Relaxed structures: Fm-3m LaS(100) on Pm-3m Ni3Si(111)

6 cells of LaS(100) on 5 of Ni3Si(111), with [01-1] along [1-21]; the film is strained by +2.1% and −1.8% in the plane and +0.1% along its normal. The learned potential PET-MAD placed the film on the substrate, for up to three pairs of terminations. DFT then relaxed up to 6 Å on each side of the interface, with the rest of the substrate held and the rest of the film rigid, and the same atoms of each slab alone.

The interface (24 La, 90 Ni, 24 S and 30 Si atoms), relaxed in r2SCAN+rVV10:
168
Lattice="0 8.4701 0 -12.2255 -4.235 0 0 0 35.84" pbc="T T F"
Ni -12.223 -2.803 6.978
Si -9.781 -2.818 6.987
Ni -11.01 -0.71 6.977
Ni -8.538 -0.71 6.983
Ni -6.12 -0.71 6.977
Ni -3.648 -0.71 6.983
Ni -9.778 1.432 6.978
Si -7.336 1.417 6.987
Ni -4.888 1.432 6.978
Si -2.446 1.417 6.987
Ni -10.983 3.525 6.983
Ni -8.565 3.525 6.977
Ni -6.093 3.525 6.983
Ni -3.675 3.525 6.977
Ni -1.203 3.525 6.983
Ni -7.333 5.667 6.978
Si -4.891 5.652 6.987
Ni -2.443 5.667 6.978
Si -0.001 5.652 6.987
Ni -1.23 7.761 6.977
Si -12.222 -1.409 8.923
Si -7.331 -1.409 8.923
Si -9.777 2.826 8.923
Si -4.886 2.826 8.923
Si -2.441 7.061 8.923
Ni -11.01 -3.525 8.962
Ni -9.781 -1.407 8.961
Ni -4.891 -1.407 8.961
Ni -11.007 0.707 8.957
Ni -8.565 0.71 8.962
Ni -6.117 0.707 8.957
Ni -3.675 0.71 8.962
Ni -1.227 0.707 8.957
Ni -7.336 2.828 8.961
Ni -2.446 2.828 8.961
Ni -8.562 4.942 8.957
Ni -6.12 4.945 8.962
Ni -3.672 4.942 8.957
Ni -1.23 4.945 8.962
Ni -0.001 7.063 8.961
Ni -11.005 -2.114 10.935
Ni -8.557 -2.118 10.933
Ni -6.115 -2.114 10.935
Si -9.779 0.002 10.943
Ni -7.338 -0.001 10.933
Si -4.889 0.002 10.943
Ni -2.447 -0.001 10.933
Si 0.001 0.002 10.943
Ni -11.002 2.117 10.933
Ni -8.56 2.121 10.935
Ni -6.112 2.117 10.933
Ni -3.67 2.121 10.935
Ni -1.222 2.117 10.933
Ni -9.783 4.234 10.933
Si -7.334 4.237 10.943
Ni -4.893 4.234 10.933
Si -2.444 4.237 10.943
Ni -0.002 4.234 10.933
Ni -3.667 6.352 10.933
Ni -1.225 6.356 10.935
Si -9.779 -2.823 12.907
Ni -11.005 -0.694 12.93
Ni -8.557 -0.696 12.93
Ni -6.117 -0.694 12.926
Ni -3.666 -0.701 12.928
Si -7.335 1.415 12.908
Ni -4.891 1.424 12.949
Si -2.446 1.412 12.906
Ni 0.001 1.425 12.938
Ni -10.999 3.539 12.92
Ni -8.559 3.536 12.929
Ni -6.109 3.539 12.927
Ni -3.668 3.541 12.93
Ni -1.221 3.539 12.931
Ni -7.332 5.659 12.949
Si -4.89 5.651 12.908
Si 0.001 5.651 12.908
Ni -1.226 7.776 12.919
Ni -9.785 1.424 12.964
Ni -2.438 5.659 12.963
Ni -10.999 -3.539 14.915
Ni -9.78 -1.438 14.903
Si -7.344 -1.384 14.925
Ni -4.899 -1.429 14.899
Ni -8.551 0.704 14.95
Ni -6.123 0.701 14.935
Ni -3.667 0.698 14.933
Ni -1.224 0.697 14.915
Si -9.775 2.837 14.933
Ni -7.327 2.805 14.9
Ni -2.447 2.797 14.903
Si -4.88 2.852 14.926
Si 0.001 2.856 14.915
Ni -8.557 4.934 14.934
Ni -6.1 4.935 14.936
Ni 0 7.038 14.88
Si -2.45 7.071 14.932
Ni -11.018 0.692 14.964
Ni -3.673 4.94 14.951
Ni -1.205 4.925 14.963
Si -9.772 0.006 16.848
Si -2.45 4.241 16.847
Ni -11.035 -2.112 16.898
Ni -8.548 -2.106 16.939
Ni -6.139 -2.101 16.916
Si -4.878 0 16.879
Ni -6.084 2.135 16.916
Ni -3.677 2.125 16.938
Ni -1.189 2.125 16.898
Ni -10.999 2.154 16.924
Ni -8.554 2.15 16.944
Si -7.345 4.234 16.878
Ni -3.671 6.389 16.944
Ni -1.225 6.387 16.924
Si 0.001 8.467 16.9
Ni -7.325 -0.003 17
Ni -2.429 0.001 16.952
Ni -9.792 4.236 16.954
Ni -4.894 4.232 17.004
Ni -12.223 0.008 17.082
La -10.181 -2.13 19.403
La -2.07 2.104 19.4
La -6.11 -2.104 19.53
La -6.142 2.13 19.527
La -10.204 2.16 19.55
La -2.048 6.395 19.55
S -8.163 0.033 20.124
S -4.09 4.268 20.123
S -0.013 4.263 20.064
S -4.115 0.028 20.158
S -0.013 0.027 20.159
S -8.137 4.263 20.159
S -10.201 -2.092 22.82
S -6.124 -2.092 22.826
S -10.203 2.141 22.823
S -6.126 2.143 22.826
S -2.05 2.144 22.82
S -2.047 6.376 22.822
La -0.013 4.252 22.928
La -8.161 0.022 22.955
La -4.084 0.027 22.974
La -0.013 0.03 22.974
La -8.167 4.262 22.974
La -4.09 4.257 22.954
S -8.164 0.027 25.849
S -4.089 0.027 25.849
S -0.013 0.027 25.849
S -8.164 4.262 25.849
S -4.089 4.262 25.849
S -0.013 4.262 25.849
La -10.2 -2.09 25.857
La -6.125 -2.09 25.857
La -10.2 2.145 25.857
La -6.125 2.145 25.857
La -2.049 2.145 25.857
La -2.049 6.38 25.857
La -8.163 0.028 28.653
La -4.088 0.028 28.653
La -0.013 0.028 28.653
La -8.163 4.263 28.653
La -4.088 4.263 28.653
La -0.013 4.263 28.653
S -10.199 -2.09 28.9
S -6.124 -2.09 28.9
S -10.199 2.145 28.9
S -6.124 2.145 28.9
S -2.049 2.145 28.9
S -2.049 6.38 28.9

The strained slab of Fm-3m LaS(100) alone (24 La and 24 S atoms), relaxed in r2SCAN+rVV10:
48
Lattice="0 8.4701 0 -12.2255 -4.235 0 0 0 22.4" pbc="T T F"
S -8.161 0.023 6.697
S -4.086 0.023 6.697
S -0.011 0.023 6.696
S -8.161 4.258 6.697
S -4.086 4.258 6.696
S -0.011 4.258 6.697
La -10.198 -2.095 6.949
La -6.123 -2.095 6.949
La -10.198 2.141 6.948
La -6.123 2.14 6.949
La -2.048 2.14 6.949
La -2.048 6.375 6.948
La -8.161 0.021 9.722
La -4.086 0.021 9.721
La -0.011 0.021 9.721
La -8.161 4.256 9.721
La -4.086 4.256 9.721
La -0.011 4.256 9.721
S -10.198 -2.096 9.757
S -6.123 -2.097 9.757
S -10.198 2.138 9.758
S -6.123 2.139 9.758
S -2.048 2.138 9.758
S -2.048 6.374 9.757
La -10.197 -2.099 12.662
La -6.122 -2.099 12.662
S -8.161 0.018 12.653
S -4.086 0.018 12.653
S -0.011 0.018 12.653
La -10.197 2.136 12.662
La -6.122 2.136 12.662
La -2.047 2.136 12.662
S -8.161 4.253 12.653
S -4.086 4.253 12.653
S -0.011 4.253 12.653
La -2.047 6.371 12.662
La -8.161 0.019 15.457
La -4.086 0.019 15.457
La -0.011 0.019 15.457
La -8.161 4.254 15.457
La -4.086 4.254 15.457
La -0.011 4.254 15.457
S -10.197 -2.099 15.705
S -6.121 -2.099 15.705
S -10.197 2.136 15.705
S -6.121 2.136 15.705
S -2.046 2.136 15.705
S -2.046 6.371 15.705
